Relaxed structures: CoSi on InGaP2(001)

The contact is strained to fit the semiconductor's face, in one or more orientations, and the learned potential PET-MAD chose the terminations. DFT then relaxed each cell, with the semiconductor's middle held.

A periodic cell with two interfaces (Co48Ga20In21P45Si46), relaxed in r2SCAN:
180
Lattice="4.002 8.0041 0 -8.0041 4.002 0 -1.2953 -2.2894 37.574" pbc="T T T"
P -6.003 4.002 0
P -2.001 4.002 0
P 2.001 4.002 0
P -2.001 8.004 0
P 2.001 8.004 0
In -2.001 2.001 1.549
In -6.003 6.003 1.549
In -2.001 6.003 1.549
In 2.001 6.003 1.549
In -2.001 10.005 1.549
P -4.002 2.001 3.098
P 0 2.001 3.098
P -4.002 6.003 3.098
P 0 6.003 3.098
P -4.002 10.005 3.098
Ga -8.004 4.002 4.406
Ga -4.002 4.002 4.406
Ga 0 4.002 4.406
Ga -4.002 8.004 4.406
Ga 0 8.004 4.406
P -6.008 4.043 5.675
P -1.986 3.986 5.704
P -1.998 7.937 5.729
P -5.999 8.022 5.712
P 1.983 8.033 5.733
In -2.058 10.019 7.146
In -1.979 2.032 7.321
In -1.93 5.92 7.329
In -5.94 6.02 7.264
In 1.874 6.022 7.271
P -4.108 2.053 8.723
P -4.061 10.108 8.682
P 0.091 2.108 8.838
P -3.949 5.892 8.839
P 0.01 5.843 9.015
Ga -3.902 8.075 9.823
Ga -0.101 8.005 9.947
Ga -7.854 4.076 10.033
Ga -4.112 3.914 10.307
Ga 0.229 3.81 10.597
P -2.026 0.526 11.041
P -2.067 8.363 11.194
P -5.446 7.581 11.506
P -2.342 2.749 11.604
P -6.12 3.804 11.694
Co -4.838 5.774 12.747
Co -2.58 9.901 12.747
Co -0.749 3.593 12.828
Si 1.025 5.329 12.839
Si -2.893 7.115 12.834
Co 1.345 7.621 12.94
Si -0.89 1.194 13.045
Si -2.732 4.716 13.545
Si 1.271 2.712 13.627
Co -4.918 8.26 13.61
Si -0.643 8.759 13.572
Si -4.647 10.655 13.59
Co -2.861 2.204 13.723
Co -6.935 4.281 13.675
Co -0.908 6.23 13.779
Si -6.185 2.497 14.935
Co -2.475 8.114 14.883
Co -4.461 4.174 14.983
Si -0.28 4.452 15.002
Co 1.543 6.09 14.995
Si -4.323 6.474 14.976
Si -2.277 0.445 15.061
Co -0.444 2.115 15.051
Si -2.55 3.132 15.803
Si -6.511 5.088 15.804
Si -0.538 7.122 15.807
Si -4.509 9.108 15.776
Co -4.294 1.552 15.861
Co -8.295 3.536 15.869
Co -2.345 5.584 15.863
Co -6.286 7.561 15.86
Si -4.896 3.368 17.146
Co -0.724 3.707 17.128
Co -4.72 5.725 17.116
Si -2.905 7.379 17.147
Co 1.281 7.703 17.145
Co -2.706 9.711 17.078
Si -0.905 1.342 17.187
Si 1.09 5.353 17.171
Co -2.873 2.282 18.027
Co -6.873 4.278 18.014
Si -2.639 4.731 17.97
Co -0.878 6.291 18.012
Si -6.649 6.731 17.972
Co -4.872 8.284 18.016
Si -0.643 8.738 17.969
Si -4.641 10.719 17.966
Si -2.269 0.467 19.334
Co -0.451 2.117 19.288
Si -6.269 2.48 19.308
Co -4.441 4.125 19.27
Si -0.27 4.471 19.322
Co 1.538 6.123 19.283
Si -4.275 6.479 19.31
Co -2.455 8.144 19.265
Si -2.524 3.088 20.14
Si -6.539 5.101 20.125
Si -0.527 7.108 20.121
Si -4.538 9.121 20.119
Co -4.296 1.554 20.18
Co -8.31 3.528 20.172
Co -2.286 5.553 20.172
Co -6.315 7.539 20.193
Co -2.744 -0.292 21.444
Co -6.723 1.742 21.432
Co -0.721 3.676 21.437
Co -4.722 5.708 21.409
Si -2.913 7.381 21.432
Si -0.907 1.329 21.508
Si -4.902 3.373 21.469
Si 1.08 5.346 21.483
Si -4.669 0.746 22.282
Si -8.625 2.732 22.338
Co -6.911 4.31 22.275
Si -2.617 4.72 22.254
Si -6.636 6.673 22.342
Co -4.9 8.314 22.278
Co -2.878 2.222 22.393
Co -0.869 6.284 22.356
Si -4.218 6.525 23.531
Co -2.513 8.15 23.528
Si -6.194 2.704 23.638
Co -4.325 4.115 23.561
Co 1.51 6.19 23.565
Si -2.267 0.451 23.746
Co -0.444 2.085 23.658
Si -0.307 4.391 23.705
Co -2.227 5.549 24.438
P -0.658 7.134 24.397
Si -4.644 9.051 24.398
Si -2.403 3.147 24.488
Co -6.305 7.484 24.531
Co -4.571 1.397 24.562
Co -8.26 3.417 24.596
Si -5.203 5.365 25.26
P 0.581 1.443 25.524
P -6.772 1.527 25.625
In 1.063 5.673 26.029
P -3.171 1.865 26.22
P -3.292 5.686 26.386
In 0.694 3.315 27.505
In -7.429 3.564 27.457
In -3.264 7.804 27.709
In -3.182 -0.209 27.755
In -3.345 3.693 27.928
P -5.467 3.729 29.22
P -1.202 3.679 29.234
P -5.344 7.711 29.174
P -1.25 7.785 29.238
P -1.215 -0.275 29.301
Ga -5.292 5.731 30.529
Ga -1.256 5.729 30.512
Ga 2.686 5.693 30.536
Ga -5.329 1.745 30.567
Ga -1.248 1.732 30.594
P -3.297 1.723 31.848
P -3.275 5.704 31.821
P -7.325 1.7 31.864
P -7.262 5.727 31.885
P 0.709 5.722 31.858
In -3.296 -0.288 33.41
In -7.298 3.714 33.41
In -3.296 3.714 33.41
In 0.706 3.714 33.41
In -3.296 7.716 33.41
P -1.295 -0.288 34.959
P -5.297 3.714 34.959
P -1.295 3.714 34.959
P -5.297 7.716 34.959
P -1.295 7.716 34.959
Ga -5.297 1.713 36.266
Ga -1.295 1.713 36.266
Ga -5.297 5.715 36.266
Ga -1.295 5.715 36.266
Ga 2.707 5.715 36.266

A periodic cell with two interfaces (Co57Ga20In20P43Si55), relaxed in r2SCAN:
195
Lattice="4.002 8.0041 0 -8.0041 4.002 0 -2.9048 3.4175 38.8242" pbc="T T T"
P -6.003 4.002 0
P -2.001 4.002 0
P 2.001 4.002 0
P -2.001 8.004 0
P 2.001 8.004 0
In -2.001 2.001 1.549
In -6.003 6.003 1.549
In -2.001 6.003 1.549
In 2.001 6.003 1.549
In -2.001 10.005 1.549
P 0 2.001 3.098
P -4.002 6.003 3.098
P 0 6.003 3.098
P -4.002 10.005 3.098
P 0 10.005 3.098
Ga -4.002 4.002 4.406
Ga 0 4.002 4.406
Ga -4.002 8.004 4.406
Ga 0 8.004 4.406
Ga -4.002 12.006 4.406
P -5.995 4.026 5.724
P -2.017 3.989 5.73
P -5.996 7.998 5.673
P 2.005 8.036 5.718
P -2.007 7.99 5.757
In 2.056 5.999 7.194
In -1.885 2.013 7.315
In -6.034 6.042 7.266
In -2.053 5.96 7.318
In -2.05 10.034 7.268
P 0.06 5.658 8.672
P -4.101 6.327 8.847
P 0.025 9.803 8.752
P -4.022 10.217 8.849
P -7.932 5.957 8.93
Ga 0.014 7.655 9.752
Ga -3.831 8.299 10.11
Ga 0.171 3.881 10.329
Ga -3.798 12.057 10.324
P -4.12 2.924 10.649
Ga -4.607 5.247 10.873
P -1.809 7.884 11.149
P -2.102 4.004 11.191
P 1.784 8.08 11.183
P -4.779 7.912 12.344
Co -2.595 5.8 12.395
Co -0.883 9.896 12.429
Si -2.445 11.623 12.414
Si 1.457 9.783 12.483
Co -6.921 7.936 12.553
Co -4.689 11.775 12.617
Si -0.32 5.687 12.67
Co -5.308 5.803 13.149
Si -7.851 5.898 13.201
Co -1.456 3.583 13.322
Si -5.842 9.926 13.281
Si -3.905 3.968 13.376
Co 0.68 7.702 13.385
Si -1.815 7.956 13.4
Co -3.452 9.651 13.446
Si -3.565 6.31 14.597
Co -5.268 8.063 14.597
Co 0.731 10.117 14.638
Co -3.187 12.144 14.602
Si 0.352 4.279 14.71
Co -1.228 6.138 14.679
Si -1.615 10.317 14.659
Si -5.557 12.33 14.682
Si -6.212 6.061 15.428
Si -2.232 4.039 15.477
Co -4.683 4.308 15.514
Co -8.66 6.275 15.532
Si -0.194 8.054 15.504
Co -2.704 8.261 15.545
Si -4.258 10.031 15.489
Co -6.669 10.258 15.54
Si -0.475 5.677 16.845
Co -2.835 5.851 16.768
Si -4.487 7.654 16.83
Co -6.822 7.848 16.788
Si 1.528 9.68 16.832
Co -0.832 9.861 16.779
Si -2.478 11.674 16.825
Co -4.822 11.858 16.783
Si -3.854 3.933 17.637
Si -7.842 5.93 17.64
Si -1.848 7.933 17.644
Si -5.849 9.933 17.65
Co -1.402 3.699 17.681
Co -5.4 5.698 17.681
Co 0.606 7.705 17.695
Co -3.405 9.706 17.685
Co -1.246 6.122 18.942
Co -5.245 8.12 18.94
Co 0.755 10.129 18.937
Co -3.246 12.125 18.939
Si -3.592 6.3 18.987
Si -7.596 8.301 18.99
Si -1.593 10.305 18.985
Si -5.593 12.311 18.99
Si -2.221 4.043 19.8
Co -4.665 4.272 19.845
Si -6.222 6.041 19.798
Co -8.676 6.278 19.846
Si -0.222 8.044 19.807
Co -2.669 8.272 19.847
Si -4.223 10.045 19.8
Co -6.675 10.275 19.848
Co -2.821 5.85 21.102
Si -4.477 7.667 21.147
Co -6.827 7.849 21.101
Co -0.821 9.855 21.099
Si -2.474 11.672 21.136
Co -4.834 11.857 21.097
Si -0.477 5.671 21.151
Si 1.519 9.676 21.154
Co -1.403 3.692 22.009
Si -3.838 3.93 21.956
Co -5.399 5.699 21.994
Si -7.854 5.94 21.96
Co 0.585 7.713 22.012
Si -1.84 7.926 21.965
Co -3.392 9.699 21.99
Si -5.847 9.932 21.951
Co -3.248 12.146 23.225
Co -1.23 6.118 23.259
Si -3.59 6.307 23.316
Co -5.236 8.114 23.255
Si -7.601 8.313 23.3
Co 0.76 10.141 23.286
Si -1.577 10.283 23.303
Si -5.62 12.336 23.304
Si -6.192 6.042 24.114
Si -4.205 10.007 24.09
Co -6.682 10.279 24.112
Si -2.188 4.036 24.151
Co -4.626 4.268 24.152
Co -8.673 6.282 24.197
Si -0.233 8.02 24.182
Co -2.676 8.268 24.16
Si -2.484 11.695 25.337
Co -4.815 11.777 25.334
Co -2.794 5.844 25.39
Co -6.813 7.858 25.376
Co -0.821 9.872 25.432
Si -0.459 5.626 25.593
Si -4.475 7.616 25.628
Si 1.516 9.714 25.597
Si -5.805 9.744 26.126
Si -3.724 3.892 26.297
Co -5.326 5.614 26.275
Si -7.709 5.996 26.275
Si -2.03 7.896 26.314
Co -7.204 11.595 26.289
Co -1.384 3.613 26.411
Co -3.469 9.677 26.352
Co -3.287 12.094 27.343
P -1.571 10.755 27.445
P -5.402 11.672 27.566
P -0.662 7.38 27.935
In -1 5.009 28.768
In -4.999 5.634 28.772
In -8.982 6.03 28.795
In -4.666 9.394 28.798
In -0.842 9.367 29.447
P -6.852 9.32 30.309
P -2.967 5.396 30.418
P -6.969 5.487 30.419
P -6.712 13.5 30.623
P -2.976 9.417 30.687
Ga -6.847 11.329 31.709
Ga -2.91 7.338 31.833
Ga -6.869 7.439 31.77
Ga -2.952 11.511 31.808
Ga -2.914 3.496 31.863
P -8.877 7.447 33.117
P -4.906 7.404 33.132
P -0.86 7.402 33.068
P -4.925 11.421 33.121
P -0.937 11.438 33.115
In -4.906 5.419 34.66
In -8.908 9.421 34.66
In -4.906 9.421 34.66
In -0.904 9.421 34.66
In -4.906 13.423 34.66
P -6.907 5.419 36.209
P -2.905 5.419 36.209
P -6.907 9.421 36.209
P -2.905 9.421 36.209
P -6.907 13.423 36.209
Ga -2.905 3.418 37.516
Ga -6.907 7.42 37.516
Ga -2.905 7.42 37.516
Ga -6.907 11.422 37.516
Ga -2.905 11.422 37.516
